Relaxed structures: Sc(0001) on KMgF3(110) (cubic perovskite structure)

The metal film is strained to fit the substrate, and the learned potential PET-MAD placed it. DFT then relaxed the substrate's upper half and the film's two nearest planes, with the rest of the film rigid.

The interface (45 F, 15 K, 15 Mg and 48 Sc atoms), relaxed in r2SCAN+rVV10:
123
Lattice="-5.6033 -7.9243 0 11.2066 -3.9621 0 0 0 28.8071" pbc="T T F"
F 4.224 -9.907 5.5
F -1.379 -5.945 5.5
F 4.224 -5.945 5.5
F -1.379 -1.983 5.5
F 4.224 -1.983 5.5
K -0.12 -7.927 6.448
K 5.484 -7.927 6.448
K -0.12 -3.965 6.448
K 5.484 -3.965 6.448
K 11.087 -3.965 6.448
F -2.992 -7.926 6.668
F 2.611 -7.926 6.668
F 8.214 -7.926 6.668
F 2.611 -3.963 6.668
F 8.214 -3.963 6.668
Mg 2.854 -9.907 6.76
Mg -2.749 -5.945 6.76
Mg 2.854 -5.945 6.76
Mg 8.458 -5.945 6.76
Mg 2.854 -1.982 6.76
F 1.212 -9.906 7.838
F 6.816 -9.906 7.838
F 1.212 -5.944 7.838
F 6.816 -5.944 7.838
F 1.212 -1.982 7.838
F 4.044 -9.906 8.272
F -1.559 -5.944 8.272
F 4.044 -5.944 8.272
F 9.647 -5.944 8.272
F 4.044 -1.981 8.272
Mg 5.603 -9.905 9.455
K -2.802 -7.924 9.455
F 0 -7.924 9.455
K 2.802 -7.924 9.455
F 5.603 -7.924 9.455
Mg 0 -5.943 9.455
Mg 5.603 -5.943 9.455
K -2.802 -3.962 9.455
F 0 -3.962 9.455
K 2.802 -3.962 9.455
F 5.603 -3.962 9.455
K 8.405 -3.962 9.455
Mg 0 -1.981 9.455
Mg 5.603 -1.981 9.455
F 0 0 9.455
F 1.519 -9.894 10.69
F -4.106 -5.935 10.742
F 7.056 -5.961 10.826
F 1.449 -5.929 10.841
F 1.445 -1.978 10.821
F 4.307 -9.899 11.009
F -1.303 -5.931 10.958
F 4.278 -5.908 10.975
F -1.302 -1.974 10.961
F 4.308 -2.035 10.996
F -2.785 -7.941 12.089
K 0.042 -7.9 12.123
K -0.001 -3.979 12.137
K -5.55 -7.896 12.168
F 2.755 -7.889 12.188
K 5.663 -7.945 12.158
F 8.408 -7.915 12.174
K 5.668 -4.012 12.192
F 8.345 -3.977 12.158
F 2.628 -3.936 12.231
Mg 2.771 -9.899 12.281
Mg -2.758 -5.949 12.292
Mg 8.473 -5.949 12.302
Mg 2.814 -1.97 12.268
Mg 2.85 -5.912 12.354
F 1.116 -9.88 13.314
F 6.874 -9.954 13.48
F 7.166 -6.005 13.858
F 1.396 -5.988 13.975
F 1.721 -1.707 13.965
Sc 0.985 -9.71 15.326
Sc 2.878 -7.006 15.449
Sc -0.382 -6.596 15.444
Sc -3.652 -6.233 15.401
Sc 8.142 -4.729 15.422
Sc 1.593 -4.114 15.421
Sc 6.112 -7.127 15.495
Sc -1.724 -3.731 15.541
Sc 0.102 -1.229 15.501
Sc 3.327 -1.353 15.561
Sc 4.278 -9.971 15.688
Sc 4.656 -4.361 15.71
Sc 1.125 -7.779 17.947
Sc 5.822 -11.098 18.036
Sc 7.663 -8.392 17.978
Sc -0.236 -4.783 18.024
Sc 2.536 -10.722 18.058
Sc 4.42 -8.066 18.094
Sc -2.127 -7.39 18.062
Sc 9.547 -5.765 18.08
Sc 6.293 -5.42 18.067
Sc 2.98 -5.15 18.075
Sc 4.849 -2.447 18.13
Sc 1.626 -2.174 18.073
Sc 4.27 -9.978 20.689
Sc 1.001 -9.648 20.689
Sc 6.138 -7.336 20.689
Sc 2.869 -7.006 20.689
Sc -0.399 -6.676 20.689
Sc -3.668 -6.346 20.689
Sc 8.005 -4.695 20.689
Sc 4.737 -4.365 20.689
Sc 1.468 -4.035 20.689
Sc -1.8 -3.704 20.689
Sc 3.336 -1.393 20.689
Sc 0.068 -1.063 20.689
Sc 5.827 -11.078 23.281
Sc 2.558 -10.748 23.281
Sc 7.694 -8.437 23.281
Sc 4.426 -8.107 23.281
Sc 1.157 -7.777 23.281
Sc -2.112 -7.446 23.281
Sc 9.562 -5.796 23.281
Sc 6.293 -5.465 23.281
Sc 3.025 -5.135 23.281
Sc -0.244 -4.805 23.281
Sc 4.893 -2.494 23.281
Sc 1.624 -2.164 23.281

The substrate's slab alone (45 F, 15 K and 15 Mg atoms), relaxed in r2SCAN+rVV10:
75
Lattice="-5.6033 -7.9243 0 11.2066 -3.9621 0 0 0 28.8071" pbc="T T F"
F 4.224 -9.907 5.5
F -1.379 -5.945 5.5
F 4.224 -5.945 5.5
F -1.379 -1.983 5.5
F 4.224 -1.983 5.5
K -0.12 -7.927 6.448
K 5.484 -7.927 6.448
K -0.12 -3.965 6.448
K 5.484 -3.965 6.448
K 11.087 -3.965 6.448
F -2.992 -7.926 6.668
F 2.611 -7.926 6.668
F 8.214 -7.926 6.668
F 2.611 -3.963 6.668
F 8.214 -3.963 6.668
Mg 2.854 -9.907 6.76
Mg -2.749 -5.945 6.76
Mg 2.854 -5.945 6.76
Mg 8.458 -5.945 6.76
Mg 2.854 -1.982 6.76
F 1.212 -9.906 7.838
F 6.816 -9.906 7.838
F 1.212 -5.944 7.838
F 6.816 -5.944 7.838
F 1.212 -1.982 7.838
F 4.044 -9.906 8.272
F -1.559 -5.944 8.272
F 4.044 -5.944 8.272
F 9.647 -5.944 8.272
F 4.044 -1.981 8.272
Mg 5.603 -9.905 9.455
K -2.802 -7.924 9.455
F 0 -7.924 9.455
K 2.802 -7.924 9.455
F 5.603 -7.924 9.455
Mg 0 -5.943 9.455
Mg 5.603 -5.943 9.455
K -2.802 -3.962 9.455
F 0 -3.962 9.455
K 2.802 -3.962 9.455
F 5.603 -3.962 9.455
K 8.405 -3.962 9.455
Mg 0 -1.981 9.455
Mg 5.603 -1.981 9.455
F 0 0 9.455
F 1.559 -9.906 10.638
F -4.044 -5.944 10.638
F 1.559 -5.944 10.638
F 7.162 -5.944 10.638
F 1.559 -1.981 10.638
F 4.39 -9.906 11.072
F -1.213 -5.944 11.072
F 4.39 -5.944 11.072
F -1.214 -1.982 11.072
F 4.39 -1.982 11.072
Mg 2.747 -9.906 12.15
F -2.613 -7.925 12.241
F 2.99 -7.925 12.241
Mg -2.856 -5.944 12.15
Mg 2.747 -5.944 12.15
Mg 8.35 -5.944 12.15
F -2.613 -3.963 12.241
F 2.99 -3.963 12.241
F 8.594 -3.963 12.241
Mg 2.747 -1.982 12.15
K -5.484 -7.926 12.458
K 0.119 -7.926 12.458
K 5.722 -7.926 12.458
K 0.119 -3.964 12.458
K 5.722 -3.964 12.458
F 1.378 -9.907 13.409
F 6.981 -9.907 13.409
F 1.378 -5.945 13.409
F 6.981 -5.945 13.409
F 1.378 -1.983 13.409

The strained film alone (48 Sc atoms), relaxed in r2SCAN+rVV10:
48
Lattice="-5.6033 -7.9243 0 11.2066 -3.9621 0 0 0 28.8071" pbc="T T F"
Sc 3.817 -10.485 15.532
Sc 5.684 -7.844 15.532
Sc 2.416 -7.513 15.532
Sc -0.853 -7.183 15.532
Sc -4.121 -6.853 15.532
Sc 7.552 -5.202 15.532
Sc 4.284 -4.872 15.532
Sc 1.015 -4.542 15.532
Sc -2.254 -4.212 15.532
Sc 6.151 -2.231 15.532
Sc 2.883 -1.9 15.532
Sc -0.386 -1.57 15.532
Sc 5.354 -11.558 18.099
Sc 7.222 -8.916 18.099
Sc 3.953 -8.586 18.099
Sc 0.685 -8.256 18.099
Sc -2.584 -7.926 18.099
Sc 9.09 -6.275 18.099
Sc 5.821 -5.945 18.099
Sc 2.553 -5.614 18.099
Sc -0.716 -5.284 18.099
Sc 7.689 -3.303 18.099
Sc 4.42 -2.973 18.099
Sc 1.152 -2.643 18.099
Sc 3.809 -10.469 20.723
Sc 5.677 -7.827 20.723
Sc 2.408 -7.497 20.723
Sc -0.861 -7.167 20.723
Sc -4.129 -6.837 20.723
Sc 7.544 -5.186 20.723
Sc 4.276 -4.856 20.723
Sc 1.007 -4.526 20.723
Sc -2.261 -4.196 20.723
Sc 6.144 -2.214 20.723
Sc 2.875 -1.884 20.723
Sc -0.394 -1.554 20.723
Sc 5.365 -11.569 23.315
Sc 7.233 -8.928 23.315
Sc 3.965 -8.598 23.315
Sc 0.696 -8.268 23.315
Sc -2.573 -7.937 23.315
Sc 9.101 -6.287 23.315
Sc 5.832 -5.956 23.315
Sc 2.564 -5.626 23.315
Sc -0.705 -5.296 23.315
Sc 7.7 -3.315 23.315
Sc 4.431 -2.985 23.315
Sc 1.163 -2.655 23.315
